Relaxed structures from a DFT study of an adlayer of C2H5 on Al/Sc-terminated Al3Sc(111)

They can include metastable forms and reference structures, such as a clean host or a free molecule. Learned potentials proposed many of the starting structures, and made any amorphous part.

A slab (Al48C2H5Sc16), relaxed in rev-vdW-DF2 with the first 32 atoms held:
71
Lattice="11.5808 0 0 -5.7904 10.0292 0 0 0 25" pbc="T T F"
Sc 0 0 6
Al 2.895 0 6
Sc 5.79 0 6
Al 8.686 0 6
Al -1.448 2.507 6
Al 1.448 2.507 6
Al 4.343 2.507 6
Al 7.238 2.507 6
Sc -2.895 5.015 6
Al 0 5.015 6
Sc 2.895 5.015 6
Al 5.79 5.015 6
Al -4.343 7.522 6
Al -1.448 7.522 6
Al 1.448 7.522 6
Al 4.343 7.522 6
Al 1.448 0.836 8.364
Al 4.343 0.836 8.364
Al 7.238 0.836 8.364
Al 10.133 0.836 8.364
Sc 0 3.343 8.364
Al 2.895 3.343 8.364
Sc 5.79 3.343 8.364
Al 8.686 3.343 8.364
Al -1.448 5.85 8.364
Al 1.448 5.85 8.364
Al 4.343 5.85 8.364
Al 7.238 5.85 8.364
Sc -2.895 8.358 8.364
Al 0 8.358 8.364
Sc 2.895 8.358 8.364
Al 5.79 8.358 8.364
Sc 2.893 1.68 10.713
Sc 8.668 1.691 10.688
Al -2.885 6.706 10.745
Sc 0.004 6.684 10.726
Al 2.877 6.705 10.734
Al -0.012 1.667 10.806
Al 5.779 1.715 10.763
Al 1.404 4.148 10.769
Al -1.42 4.162 10.762
Al 4.359 4.178 10.757
Al 7.198 4.169 10.77
Sc 5.78 6.702 10.755
Al -4.338 9.202 10.773
Al -1.493 9.17 10.773
Al 1.454 9.19 10.754
Al 4.303 9.181 10.834
Sc 5.77 0.004 13.05
Sc 2.891 5.015 13.036
Al 8.593 0.037 13.124
Sc -2.882 5 13.053
Al -4.192 7.501 13.09
Al -1.438 2.526 13.187
Al 1.435 2.525 13.233
Al 4.348 2.53 13.249
Al 0.001 4.976 13.247
Al 5.77 4.991 13.233
Al 1.491 7.539 13.221
Al -2.884 10.001 13.194
Al 7.208 2.525 13.255
Al -1.422 7.516 13.268
Al 4.311 7.517 13.308
Sc 5.757 9.961 13.259
C 4.997 8.337 15.166
H 10.811 0.508 15.395
H -4.912 9.781 15.361
H 5.607 7.485 15.513
H 3.993 8.229 15.614
C 5.609 9.634 15.688
H 5.655 9.675 16.787

A slab (Al48C2H5Sc16), relaxed in rev-vdW-DF2 with the first 32 atoms held:
71
Lattice="11.5808 0 0 -5.7904 10.0292 0 0 0 25" pbc="T T F"
Sc 0 0 6
Al 2.895 0 6
Sc 5.79 0 6
Al 8.686 0 6
Al -1.448 2.507 6
Al 1.448 2.507 6
Al 4.343 2.507 6
Al 7.238 2.507 6
Sc -2.895 5.015 6
Al 0 5.015 6
Sc 2.895 5.015 6
Al 5.79 5.015 6
Al -4.343 7.522 6
Al -1.448 7.522 6
Al 1.448 7.522 6
Al 4.343 7.522 6
Al 1.448 0.836 8.364
Al 4.343 0.836 8.364
Al 7.238 0.836 8.364
Al 10.133 0.836 8.364
Sc 0 3.343 8.364
Al 2.895 3.343 8.364
Sc 5.79 3.343 8.364
Al 8.686 3.343 8.364
Al -1.448 5.85 8.364
Al 1.448 5.85 8.364
Al 4.343 5.85 8.364
Al 7.238 5.85 8.364
Sc -2.895 8.358 8.364
Al 0 8.358 8.364
Sc 2.895 8.358 8.364
Al 5.79 8.358 8.364
Sc 2.892 1.678 10.719
Sc 8.671 1.692 10.692
Al -2.884 6.699 10.739
Sc 0.007 6.684 10.729
Al 2.878 6.702 10.739
Al 1.449 9.194 10.748
Al -0.012 1.682 10.79
Al 5.779 1.716 10.766
Al 1.41 4.149 10.769
Al -1.421 4.163 10.764
Al 4.357 4.179 10.763
Al 7.196 4.169 10.773
Sc 5.779 6.706 10.765
Al -4.332 9.2 10.755
Al -1.496 9.167 10.778
Al 4.29 9.175 10.813
Sc 5.771 0.001 13.049
Sc 2.888 5.01 13.046
Al 8.605 0.043 13.124
Sc -2.88 4.995 13.055
Al -4.181 7.51 13.08
Sc 5.762 9.959 13.133
Al -1.432 2.495 13.235
Al 4.35 2.526 13.243
Al -0.002 4.966 13.245
Al 5.77 4.989 13.241
Al 1.5 7.544 13.216
Al -2.906 10.001 13.238
Al 1.425 2.498 13.261
Al 7.204 2.525 13.253
Al -1.417 7.511 13.273
Al 4.319 7.503 13.351
C 5.079 8.419 15.125
H 5.744 9.32 15.209
H 5.748 7.603 15.459
H 3.294 9.432 15.911
H 3.336 7.689 16.232
C 3.96 8.593 16.164
H 4.379 8.788 17.165

A slab (Al48C2H5Sc16), relaxed in rev-vdW-DF2 with the first 32 atoms held:
71
Lattice="11.5808 0 0 -5.7904 10.0292 0 0 0 25" pbc="T T F"
Sc 0 0 6
Al 2.895 0 6
Sc 5.79 0 6
Al 8.686 0 6
Al -1.448 2.507 6
Al 1.448 2.507 6
Al 4.343 2.507 6
Al 7.238 2.507 6
Sc -2.895 5.015 6
Al 0 5.015 6
Sc 2.895 5.015 6
Al 5.79 5.015 6
Al -4.343 7.522 6
Al -1.448 7.522 6
Al 1.448 7.522 6
Al 4.343 7.522 6
Al 1.448 0.836 8.364
Al 4.343 0.836 8.364
Al 7.238 0.836 8.364
Al 10.133 0.836 8.364
Sc 0 3.343 8.364
Al 2.895 3.343 8.364
Sc 5.79 3.343 8.364
Al 8.686 3.343 8.364
Al -1.448 5.85 8.364
Al 1.448 5.85 8.364
Al 4.343 5.85 8.364
Al 7.238 5.85 8.364
Sc -2.895 8.358 8.364
Al 0 8.358 8.364
Sc 2.895 8.358 8.364
Al 5.79 8.358 8.364
Sc 2.892 1.678 10.719
Sc 8.671 1.692 10.692
Al -2.883 6.699 10.739
Sc 0.008 6.684 10.729
Al 2.878 6.702 10.739
Al 1.449 9.194 10.748
Al -0.012 1.681 10.79
Al 5.779 1.716 10.766
Al 1.41 4.149 10.769
Al -1.421 4.162 10.764
Al 4.357 4.179 10.763
Al 7.196 4.169 10.773
Sc 5.779 6.706 10.766
Al -4.333 9.2 10.755
Al -1.496 9.167 10.778
Al 4.29 9.175 10.813
Sc 5.771 0.001 13.049
Sc 2.888 5.009 13.046
Al 8.605 0.043 13.124
Sc -2.88 4.995 13.055
Al -4.181 7.51 13.08
Sc 5.762 9.958 13.134
Al -1.432 2.495 13.235
Al 4.35 2.525 13.243
Al -0.002 4.965 13.245
Al 5.77 4.989 13.241
Al 1.5 7.544 13.216
Al -2.906 10.001 13.238
Al 1.425 2.498 13.262
Al 7.204 2.525 13.254
Al -1.417 7.51 13.273
Al 4.319 7.503 13.351
C 5.08 8.417 15.124
H 5.752 9.313 15.209
H 5.743 7.596 15.458
H 3.305 9.446 15.913
H 3.328 7.701 16.227
C 3.962 8.599 16.163
H 4.382 8.785 17.166

A slab (Al48C2H5Sc16), relaxed in rev-vdW-DF2 with the first 32 atoms held:
71
Lattice="11.5808 0 0 -5.7904 10.0292 0 0 0 25" pbc="T T F"
Sc 0 0 6
Al 2.895 0 6
Sc 5.79 0 6
Al 8.686 0 6
Al -1.448 2.507 6
Al 1.448 2.507 6
Al 4.343 2.507 6
Al 7.238 2.507 6
Sc -2.895 5.015 6
Al 0 5.015 6
Sc 2.895 5.015 6
Al 5.79 5.015 6
Al -4.343 7.522 6
Al -1.448 7.522 6
Al 1.448 7.522 6
Al 4.343 7.522 6
Al 1.448 0.836 8.364
Al 4.343 0.836 8.364
Al 7.238 0.836 8.364
Al 10.133 0.836 8.364
Sc 0 3.343 8.364
Al 2.895 3.343 8.364
Sc 5.79 3.343 8.364
Al 8.686 3.343 8.364
Al -1.448 5.85 8.364
Al 1.448 5.85 8.364
Al 4.343 5.85 8.364
Al 7.238 5.85 8.364
Sc -2.895 8.358 8.364
Al 0 8.358 8.364
Sc 2.895 8.358 8.364
Al 5.79 8.358 8.364
Sc 2.892 1.678 10.72
Sc 8.67 1.692 10.693
Al -2.882 6.7 10.737
Sc 0.007 6.684 10.73
Al 2.879 6.705 10.742
Al -0.011 1.679 10.79
Al 5.777 1.717 10.768
Al 1.41 4.15 10.769
Al -1.42 4.162 10.762
Al 4.355 4.179 10.761
Al 7.198 4.169 10.768
Sc 5.781 6.707 10.765
Al -4.33 9.201 10.753
Al -1.495 9.168 10.78
Al 1.448 9.194 10.75
Al 4.29 9.174 10.814
Sc -2.881 4.997 13.049
Sc 2.886 5.01 13.047
Sc 5.771 0.001 13.053
Al 8.599 0.042 13.121
Al -4.182 7.523 13.073
Sc 5.764 9.961 13.135
Al -1.434 2.501 13.225
Al 4.348 2.524 13.249
Al -0.004 4.965 13.241
Al 5.765 4.982 13.225
Al 1.501 7.545 13.223
Al -2.907 10.005 13.249
Al 1.425 2.499 13.263
Al 7.205 2.526 13.256
Al -1.418 7.51 13.273
Al 4.328 7.498 13.361
C 4.956 8.508 15.141
H 5.318 9.568 15.227
H 3.937 8.586 15.563
H 6.872 7.63 15.781
H 5.459 6.609 16.11
C 5.813 7.651 16.085
H 5.775 8.041 17.116

A slab (Al48C2H5Sc16), relaxed in rev-vdW-DF2 with the first 32 atoms held:
71
Lattice="11.5808 0 0 -5.7904 10.0292 0 0 0 25" pbc="T T F"
Sc 0 0 6
Al 2.895 0 6
Sc 5.79 0 6
Al 8.686 0 6
Al -1.448 2.507 6
Al 1.448 2.507 6
Al 4.343 2.507 6
Al 7.238 2.507 6
Sc -2.895 5.015 6
Al 0 5.015 6
Sc 2.895 5.015 6
Al 5.79 5.015 6
Al -4.343 7.522 6
Al -1.448 7.522 6
Al 1.448 7.522 6
Al 4.343 7.522 6
Al 1.448 0.836 8.364
Al 4.343 0.836 8.364
Al 7.238 0.836 8.364
Al 10.133 0.836 8.364
Sc 0 3.343 8.364
Al 2.895 3.343 8.364
Sc 5.79 3.343 8.364
Al 8.686 3.343 8.364
Al -1.448 5.85 8.364
Al 1.448 5.85 8.364
Al 4.343 5.85 8.364
Al 7.238 5.85 8.364
Sc -2.895 8.358 8.364
Al 0 8.358 8.364
Sc 2.895 8.358 8.364
Al 5.79 8.358 8.364
Sc 8.661 1.674 10.692
Al -1.447 4.177 10.748
Al 1.425 4.186 10.739
Sc 0.006 6.681 10.73
Sc 5.783 6.685 10.719
Al -1.452 9.177 10.739
Al -0.01 1.726 10.813
Sc 2.873 1.671 10.765
Al 5.778 1.713 10.773
Al 4.35 4.166 10.763
Al 7.194 4.167 10.766
Al -2.896 6.741 10.778
Al 2.902 6.734 10.769
Al -4.343 9.181 10.755
Al 1.475 9.179 10.764
Al 4.329 9.199 10.79
Sc -2.905 5.031 13.049
Sc 2.896 5.023 13.046
Sc 0.048 0.06 13.134
Al 10.057 2.556 13.123
Al -2.803 9.895 13.079
Sc 0.025 10.026 13.055
Al 4.356 2.538 13.24
Al 0.008 4.958 13.217
Al 5.779 4.999 13.243
Al -4.323 7.545 13.237
Al 1.49 7.548 13.245
Al 2.914 10.021 13.235
Al 7.206 2.528 13.254
Al -1.422 7.501 13.273
Al 4.34 7.546 13.262
Al 1.452 2.537 13.351
C 1.043 1.418 15.124
H 0.616 0.383 15.208
H 2.088 1.266 15.459
H -0.748 2.421 15.911
C 0.316 2.287 16.162
H 0.765 3.29 16.226
H 0.37 1.833 17.165

A slab (Al48C4H10Sc16), relaxed in rev-vdW-DF2 with the first 32 atoms held:
78
Lattice="11.5808 0 0 -5.7904 10.0292 0 0 0 25" pbc="T T F"
Sc 0 0 6
Al 2.895 0 6
Sc 5.79 0 6
Al 8.686 0 6
Al -1.448 2.507 6
Al 1.448 2.507 6
Al 4.343 2.507 6
Al 7.238 2.507 6
Sc -2.895 5.015 6
Al 0 5.015 6
Sc 2.895 5.015 6
Al 5.79 5.015 6
Al -4.343 7.522 6
Al -1.448 7.522 6
Al 1.448 7.522 6
Al 4.343 7.522 6
Al 1.448 0.836 8.364
Al 4.343 0.836 8.364
Al 7.238 0.836 8.364
Al 10.133 0.836 8.364
Sc 0 3.343 8.364
Al 2.895 3.343 8.364
Sc 5.79 3.343 8.364
Al 8.686 3.343 8.364
Al -1.448 5.85 8.364
Al 1.448 5.85 8.364
Al 4.343 5.85 8.364
Al 7.238 5.85 8.364
Sc -2.895 8.358 8.364
Al 0 8.358 8.364
Sc 2.895 8.358 8.364
Al 5.79 8.358 8.364
Al 0 1.707 10.739
Sc 2.905 1.694 10.743
Sc 8.691 1.691 10.691
Al -2.895 6.721 10.739
Sc 0.009 6.709 10.743
Sc 5.796 6.705 10.691
Al 5.818 1.65 10.768
Al -1.402 4.168 10.762
Al 1.442 4.194 10.767
Al 4.387 4.158 10.822
Al 7.215 4.173 10.756
Al 2.923 6.665 10.768
Al -4.297 9.182 10.762
Al -1.454 9.208 10.767
Al 1.492 9.173 10.822
Al 4.319 9.188 10.756
Sc 8.689 5.006 13.037
Sc 5.794 10.021 13.037
Al 8.759 0.031 13.129
Al 1.309 2.487 13.095
Al 5.864 5.046 13.129
Al -1.586 7.502 13.095
Al 7.215 2.518 13.181
Sc 2.934 4.939 13.243
Al -0.011 4.996 13.193
Al 4.319 7.533 13.181
Al -2.906 10.01 13.193
Sc 0.039 9.954 13.243
Al -1.455 2.521 13.262
Al 4.378 2.502 13.265
Al -4.35 7.536 13.262
Al 1.483 7.517 13.265
C 3.737 3.277 15.154
C 0.842 8.292 15.154
H 6.581 0.461 15.389
H 2.048 4.691 15.373
H 3.687 5.475 15.39
H -0.848 9.704 15.374
H 3.135 2.418 15.498
H 0.241 7.432 15.498
H 4.747 3.18 15.592
H 1.852 8.195 15.592
C 3.113 4.564 15.688
C 0.217 9.579 15.688
H 3.082 4.602 16.788
H 0.188 9.618 16.788

A slab (Al48C4H10Sc16), relaxed in rev-vdW-DF2 with the first 32 atoms held:
78
Lattice="11.5808 0 0 -5.7904 10.0292 0 0 0 25" pbc="T T F"
Sc 0 0 6
Al 2.895 0 6
Sc 5.79 0 6
Al 8.686 0 6
Al -1.448 2.507 6
Al 1.448 2.507 6
Al 4.343 2.507 6
Al 7.238 2.507 6
Sc -2.895 5.015 6
Al 0 5.015 6
Sc 2.895 5.015 6
Al 5.79 5.015 6
Al -4.343 7.522 6
Al -1.448 7.522 6
Al 1.448 7.522 6
Al 4.343 7.522 6
Al 1.448 0.836 8.364
Al 4.343 0.836 8.364
Al 7.238 0.836 8.364
Al 10.133 0.836 8.364
Sc 0 3.343 8.364
Al 2.895 3.343 8.364
Sc 5.79 3.343 8.364
Al 8.686 3.343 8.364
Al -1.448 5.85 8.364
Al 1.448 5.85 8.364
Al 4.343 5.85 8.364
Al 7.238 5.85 8.364
Sc -2.895 8.358 8.364
Al 0 8.358 8.364
Sc 2.895 8.358 8.364
Al 5.79 8.358 8.364
Sc 2.909 1.698 10.691
Sc 8.695 1.7 10.687
Al -2.895 6.686 10.704
Al 2.894 6.691 10.712
Al 0.018 1.678 10.803
Al 5.808 1.695 10.785
Al -1.403 4.16 10.764
Al 1.416 4.174 10.761
Al 4.382 4.161 10.76
Al 7.207 4.175 10.755
Sc -0.004 6.706 10.768
Sc 5.782 6.7 10.762
Al -4.297 9.177 10.835
Al -1.46 9.213 10.752
Al 1.502 9.172 10.807
Al 4.342 9.217 10.761
Sc 2.883 4.995 13.037
Sc 8.668 4.997 13.028
Al 2.976 0.045 13.143
Al 8.735 0.044 13.099
Al -1.631 7.512 13.068
Al 4.156 7.51 13.075
Sc 0.043 9.968 13.13
Al -1.42 2.538 13.231
Al 1.451 2.514 13.201
Al 0.001 4.982 13.244
Al 5.787 4.975 13.237
Al 4.381 2.517 13.263
Al 7.238 2.492 13.253
Al 7.216 7.503 13.304
Sc -5.744 9.967 13.255
Al 1.425 7.493 13.353
C 0.695 8.407 15.131
C 6.578 8.329 15.169
H 0.028 9.306 15.21
H 0.742 0.503 15.382
H 4.895 9.753 15.373
H 5.971 7.476 15.519
H 0.028 7.592 15.472
H -3.997 8.226 15.612
C 5.957 9.623 15.689
H 2.468 9.442 15.9
H 2.455 7.695 16.223
C 1.819 8.592 16.162
H 5.931 9.676 16.788
H 1.41 8.783 17.168

A slab (Al48C4H10Sc16), relaxed in rev-vdW-DF2 with the first 32 atoms held:
78
Lattice="11.5808 0 0 -5.7904 10.0292 0 0 0 25" pbc="T T F"
Sc 0 0 6
Al 2.895 0 6
Sc 5.79 0 6
Al 8.686 0 6
Al -1.448 2.507 6
Al 1.448 2.507 6
Al 4.343 2.507 6
Al 7.238 2.507 6
Sc -2.895 5.015 6
Al 0 5.015 6
Sc 2.895 5.015 6
Al 5.79 5.015 6
Al -4.343 7.522 6
Al -1.448 7.522 6
Al 1.448 7.522 6
Al 4.343 7.522 6
Al 1.448 0.836 8.364
Al 4.343 0.836 8.364
Al 7.238 0.836 8.364
Al 10.133 0.836 8.364
Sc 0 3.343 8.364
Al 2.895 3.343 8.364
Sc 5.79 3.343 8.364
Al 8.686 3.343 8.364
Al -1.448 5.85 8.364
Al 1.448 5.85 8.364
Al 4.343 5.85 8.364
Al 7.238 5.85 8.364
Sc -2.895 8.358 8.364
Al 0 8.358 8.364
Sc 2.895 8.358 8.364
Al 5.79 8.358 8.364
Al -0.011 1.662 10.737
Sc 2.886 1.685 10.746
Al 5.804 1.683 10.738
Al -1.442 4.191 10.736
Sc -0.015 6.72 10.693
Sc 5.795 6.666 10.674
Al 1.453 9.174 10.729
Sc 8.695 1.651 10.759
Al 7.194 4.143 10.772
Al 1.394 4.162 10.83
Al 4.353 4.17 10.761
Al -2.909 6.736 10.762
Al 2.887 6.66 10.789
Al 4.299 9.147 10.835
Al -4.37 9.196 10.796
Al -1.512 9.181 10.769
Sc 8.665 5.034 13.043
Sc 0.012 10.007 13.033
Al 4.485 2.476 13.083
Al -1.363 2.646 13.079
Al -0.077 5.1 13.139
Al 4.346 7.413 13.13
Sc 11.502 0 13.242
Al 7.252 2.489 13.249
Sc 2.863 4.924 13.241
Al 5.806 4.97 13.187
Al 1.478 7.549 13.181
Al 7.23 7.525 13.199
Al -2.913 10.005 13.22
Al 1.43 2.509 13.252
Al -1.494 7.549 13.252
Al 2.883 9.986 13.3
C 2.043 3.293 15.147
C 9.708 0.148 15.168
H 0.199 0.9 15.357
H 3.774 4.661 15.36
H 2.161 5.488 15.398
H 5.848 9.124 15.403
H 9.263 1.098 15.51
H 2.612 2.414 15.501
H 1.028 3.236 15.579
H 3.332 9.355 15.617
C 11.138 0.05 15.693
C 2.71 4.558 15.684
H 11.197 0.076 16.791
H 2.753 4.586 16.783

A slab (Al48C4H10Sc16), relaxed in rev-vdW-DF2 with the first 32 atoms held:
78
Lattice="11.5808 0 0 -5.7904 10.0292 0 0 0 25" pbc="T T F"
Sc 0 0 6
Al 2.895 0 6
Sc 5.79 0 6
Al 8.686 0 6
Al -1.448 2.507 6
Al 1.448 2.507 6
Al 4.343 2.507 6
Al 7.238 2.507 6
Sc -2.895 5.015 6
Al 0 5.015 6
Sc 2.895 5.015 6
Al 5.79 5.015 6
Al -4.343 7.522 6
Al -1.448 7.522 6
Al 1.448 7.522 6
Al 4.343 7.522 6
Al 1.448 0.836 8.364
Al 4.343 0.836 8.364
Al 7.238 0.836 8.364
Al 10.133 0.836 8.364
Sc 0 3.343 8.364
Al 2.895 3.343 8.364
Sc 5.79 3.343 8.364
Al 8.686 3.343 8.364
Al -1.448 5.85 8.364
Al 1.448 5.85 8.364
Al 4.343 5.85 8.364
Al 7.238 5.85 8.364
Sc -2.895 8.358 8.364
Al 0 8.358 8.364
Sc 2.895 8.358 8.364
Al 5.79 8.358 8.364
Sc 2.908 1.698 10.683
Sc 8.698 1.698 10.683
Al -2.894 6.694 10.709
Al 2.897 6.694 10.709
Al 0.018 1.679 10.801
Al 5.809 1.679 10.801
Al -1.404 4.16 10.76
Al 1.416 4.173 10.755
Al 4.386 4.16 10.76
Al 7.206 4.173 10.755
Sc -0.005 6.702 10.759
Sc 5.786 6.702 10.759
Al -4.298 9.18 10.83
Al -1.453 9.215 10.768
Al 1.493 9.18 10.83
Al 4.337 9.215 10.768
Sc 2.882 5.002 13.027
Sc 8.672 5.002 13.027
Al 2.957 0.043 13.107
Al 8.747 0.043 13.108
Al -1.621 7.508 13.075
Al 4.169 7.508 13.075
Al -1.422 2.54 13.233
Al 1.455 2.519 13.204
Al 4.369 2.54 13.233
Al 7.245 2.519 13.204
Al -0.001 4.982 13.233
Al 5.79 4.982 13.233
Al 1.436 7.512 13.3
Al 7.226 7.512 13.3
Sc -5.741 9.97 13.258
Sc 0.049 9.97 13.258
C 0.799 8.326 15.173
C 6.589 8.326 15.173
H 0.754 0.502 15.373
H 6.543 0.502 15.372
H -0.881 9.746 15.398
H 4.91 9.747 15.398
H 0.191 7.474 15.524
H 5.98 7.474 15.524
H -3.983 8.217 15.61
H 1.808 8.218 15.61
C 0.186 9.622 15.697
C 5.977 9.622 15.697
H 0.182 9.685 16.795
H 5.972 9.684 16.795

A slab (Al48C8H20Sc16), relaxed in rev-vdW-DF2 with the first 32 atoms held:
92
Lattice="11.5808 0 0 -5.7904 10.0292 0 0 0 25" pbc="T T F"
Sc 0 0 6
Al 2.895 0 6
Sc 5.79 0 6
Al 8.686 0 6
Al -1.448 2.507 6
Al 1.448 2.507 6
Al 4.343 2.507 6
Al 7.238 2.507 6
Sc -2.895 5.015 6
Al 0 5.015 6
Sc 2.895 5.015 6
Al 5.79 5.015 6
Al -4.343 7.522 6
Al -1.448 7.522 6
Al 1.448 7.522 6
Al 4.343 7.522 6
Al 1.448 0.836 8.364
Al 4.343 0.836 8.364
Al 7.238 0.836 8.364
Al 10.133 0.836 8.364
Sc 0 3.343 8.364
Al 2.895 3.343 8.364
Sc 5.79 3.343 8.364
Al 8.686 3.343 8.364
Al -1.448 5.85 8.364
Al 1.448 5.85 8.364
Al 4.343 5.85 8.364
Al 7.238 5.85 8.364
Sc -2.895 8.358 8.364
Al 0 8.358 8.364
Sc 2.895 8.358 8.364
Al 5.79 8.358 8.364
Al 0.028 1.647 10.728
Al 5.819 1.647 10.728
Sc 2.909 1.711 10.718
Sc 8.699 1.711 10.719
Al -2.867 6.662 10.728
Sc 0.014 6.726 10.719
Al 2.924 6.662 10.728
Sc 5.804 6.726 10.718
Al -1.379 4.16 10.819
Al 1.445 4.202 10.757
Al 4.411 4.16 10.819
Al 7.235 4.203 10.757
Al -4.274 9.174 10.819
Al -1.45 9.217 10.757
Al 1.516 9.174 10.819
Al 4.34 9.217 10.757
Al 1.304 2.478 13.041
Al 7.095 2.478 13.041
Al -1.59 7.492 13.042
Al 4.199 7.492 13.042
Al 2.975 0.028 13.098
Al 8.765 0.028 13.098
Al 0.079 5.043 13.098
Al 5.869 5.043 13.098
Sc 2.937 4.921 13.231
Sc 8.728 4.922 13.229
Sc 0.042 9.937 13.229
Sc 5.832 9.935 13.229
Al 4.356 2.481 13.267
Al 10.147 2.48 13.269
Al 1.461 7.495 13.27
Al 7.252 7.494 13.267
C 3.761 3.263 15.165
C 9.548 3.266 15.165
C 0.861 8.281 15.166
C 6.655 8.278 15.164
H 0.781 0.449 15.376
H 6.578 0.453 15.374
H 2.052 4.651 15.384
H 7.844 4.66 15.378
H -2.111 5.466 15.377
H 3.675 5.463 15.38
H -0.84 9.68 15.38
H 4.948 9.668 15.382
H 3.175 2.396 15.522
H 8.959 2.402 15.523
H 0.268 7.419 15.523
H 6.068 7.412 15.521
H -1.017 3.182 15.594
H 4.777 3.181 15.592
H -3.909 8.195 15.591
H 1.876 8.193 15.596
C 3.119 4.544 15.694
C 8.91 4.55 15.691
C 0.227 9.568 15.691
C 6.015 9.56 15.692
H 3.099 4.595 16.794
H 8.886 4.603 16.791
H 0.205 9.623 16.791
H 5.995 9.613 16.792

A slab (Al48C8H20Sc16), relaxed in rev-vdW-DF2 with the first 32 atoms held:
92
Lattice="11.5808 0 0 -5.7904 10.0292 0 0 0 25" pbc="T T F"
Sc 0 0 6
Al 2.895 0 6
Sc 5.79 0 6
Al 8.686 0 6
Al -1.448 2.507 6
Al 1.448 2.507 6
Al 4.343 2.507 6
Al 7.238 2.507 6
Sc -2.895 5.015 6
Al 0 5.015 6
Sc 2.895 5.015 6
Al 5.79 5.015 6
Al -4.343 7.522 6
Al -1.448 7.522 6
Al 1.448 7.522 6
Al 4.343 7.522 6
Al 1.448 0.836 8.364
Al 4.343 0.836 8.364
Al 7.238 0.836 8.364
Al 10.133 0.836 8.364
Sc 0 3.343 8.364
Al 2.895 3.343 8.364
Sc 5.79 3.343 8.364
Al 8.686 3.343 8.364
Al -1.448 5.85 8.364
Al 1.448 5.85 8.364
Al 4.343 5.85 8.364
Al 7.238 5.85 8.364
Sc -2.895 8.358 8.364
Al 0 8.358 8.364
Sc 2.895 8.358 8.364
Al 5.79 8.358 8.364
Al 0.03 1.641 10.723
Sc 2.914 1.712 10.738
Al 5.814 1.659 10.722
Sc 8.696 1.71 10.725
Al 1.442 4.201 10.742
Al -2.866 6.655 10.723
Sc 0.019 6.727 10.738
Al 2.919 6.674 10.722
Sc 5.801 6.724 10.725
Al -1.453 9.216 10.742
Al -1.38 4.157 10.822
Al 4.415 4.153 10.797
Al 7.24 4.205 10.75
Al -4.275 9.172 10.822
Al 1.52 9.167 10.797
Al 4.345 9.22 10.75
Al 1.302 2.487 13.032
Al -1.593 7.501 13.032
Al 2.997 0.018 13.131
Al 8.756 0.023 13.093
Al 7.076 2.465 13.072
Sc 2.934 4.921 13.115
Al 0.101 5.032 13.132
Al 5.86 5.038 13.093
Al 4.181 7.48 13.072
Sc 0.039 9.936 13.115
Sc 8.721 4.919 13.218
Sc 5.826 9.934 13.219
Al 10.144 2.476 13.267
Al 7.248 7.491 13.267
Al 4.347 2.442 13.379
Al 1.452 7.457 13.379
C 9.541 3.273 15.154
C 3.77 3.451 15.161
H 3.42 4.517 15.214
C 6.645 8.287 15.154
C 0.873 8.466 15.16
H 0.529 9.534 15.213
H 0.803 0.461 15.34
H -2.092 5.476 15.34
H 7.855 4.689 15.376
H 4.96 9.703 15.376
H 8.938 2.421 15.516
H 6.043 7.435 15.516
H -1.027 3.178 15.586
H 4.79 3.527 15.581
H -3.922 8.192 15.586
H 1.894 8.538 15.581
C 8.925 4.571 15.673
C 6.029 9.585 15.673
H 1.838 2.627 15.8
H -1.063 7.656 15.799
C 2.893 2.634 16.121
C -0.009 7.653 16.12
H 3.229 1.586 16.174
H 0.32 6.603 16.169
H -2.659 4.638 16.772
H -5.555 9.651 16.772
H 2.922 3.049 17.144
H 0.026 8.066 17.143

A slab (Al48C8H20Sc16), relaxed in rev-vdW-DF2 with the first 32 atoms held:
92
Lattice="11.5808 0 0 -5.7904 10.0292 0 0 0 25" pbc="T T F"
Sc 0 0 6
Al 2.895 0 6
Sc 5.79 0 6
Al 8.686 0 6
Al -1.448 2.507 6
Al 1.448 2.507 6
Al 4.343 2.507 6
Al 7.238 2.507 6
Sc -2.895 5.015 6
Al 0 5.015 6
Sc 2.895 5.015 6
Al 5.79 5.015 6
Al -4.343 7.522 6
Al -1.448 7.522 6
Al 1.448 7.522 6
Al 4.343 7.522 6
Al 1.448 0.836 8.364
Al 4.343 0.836 8.364
Al 7.238 0.836 8.364
Al 10.133 0.836 8.364
Sc 0 3.343 8.364
Al 2.895 3.343 8.364
Sc 5.79 3.343 8.364
Al 8.686 3.343 8.364
Al -1.448 5.85 8.364
Al 1.448 5.85 8.364
Al 4.343 5.85 8.364
Al 7.238 5.85 8.364
Sc -2.895 8.358 8.364
Al 0 8.358 8.364
Sc 2.895 8.358 8.364
Al 5.79 8.358 8.364
Al 0.026 1.645 10.731
Al 5.817 1.64 10.723
Sc 2.907 1.711 10.72
Sc 8.702 1.715 10.73
Al 1.45 4.206 10.748
Al 7.23 4.202 10.738
Al -2.87 6.679 10.716
Sc 0.011 6.726 10.718
Al 2.926 6.663 10.73
Sc 5.807 6.724 10.726
Al -1.371 4.153 10.796
Al 4.411 4.158 10.822
Al -4.279 9.174 10.823
Al -1.45 9.218 10.758
Al 1.517 9.175 10.823
Al 4.341 9.217 10.765
Al 1.295 2.484 13.04
Al 7.089 2.488 13.031
Al 4.202 7.49 13.05
Al 2.972 0.024 13.106
Al 8.767 0.028 13.109
Sc 8.718 4.926 13.096
Al 0.065 5.046 13.086
Al 5.883 5.044 13.13
Al -1.596 7.47 13.072
Sc 2.933 4.924 13.221
Sc 0.04 9.938 13.229
Sc 5.835 9.933 13.245
Al 4.347 2.479 13.268
Al 10.143 2.47 13.327
Al 1.461 7.498 13.263
Al 7.259 7.479 13.304
C 9.441 3.343 15.127
C 3.748 3.271 15.158
H 8.773 4.244 15.188
C 0.843 8.274 15.155
C 6.647 8.292 15.182
H 6.591 0.445 15.373
H 0.789 0.463 15.38
H 2.036 4.659 15.354
H 3.658 5.469 15.382
H -0.838 9.695 15.379
H 4.95 9.697 15.394
H 3.163 2.403 15.512
H 8.774 2.53 15.473
H 0.237 7.419 15.506
H 6.054 7.433 15.542
H 4.761 3.195 15.595
H -3.92 8.203 15.613
H 1.854 8.17 15.589
C 3.098 4.55 15.682
C 0.228 9.567 15.687
C 6.016 9.582 15.702
H -0.372 4.396 15.882
H -0.378 2.659 16.239
C -1.021 3.55 16.16
H 3.055 4.593 16.781
H 0.209 9.616 16.786
H 5.998 9.641 16.802
H -1.43 3.759 17.164
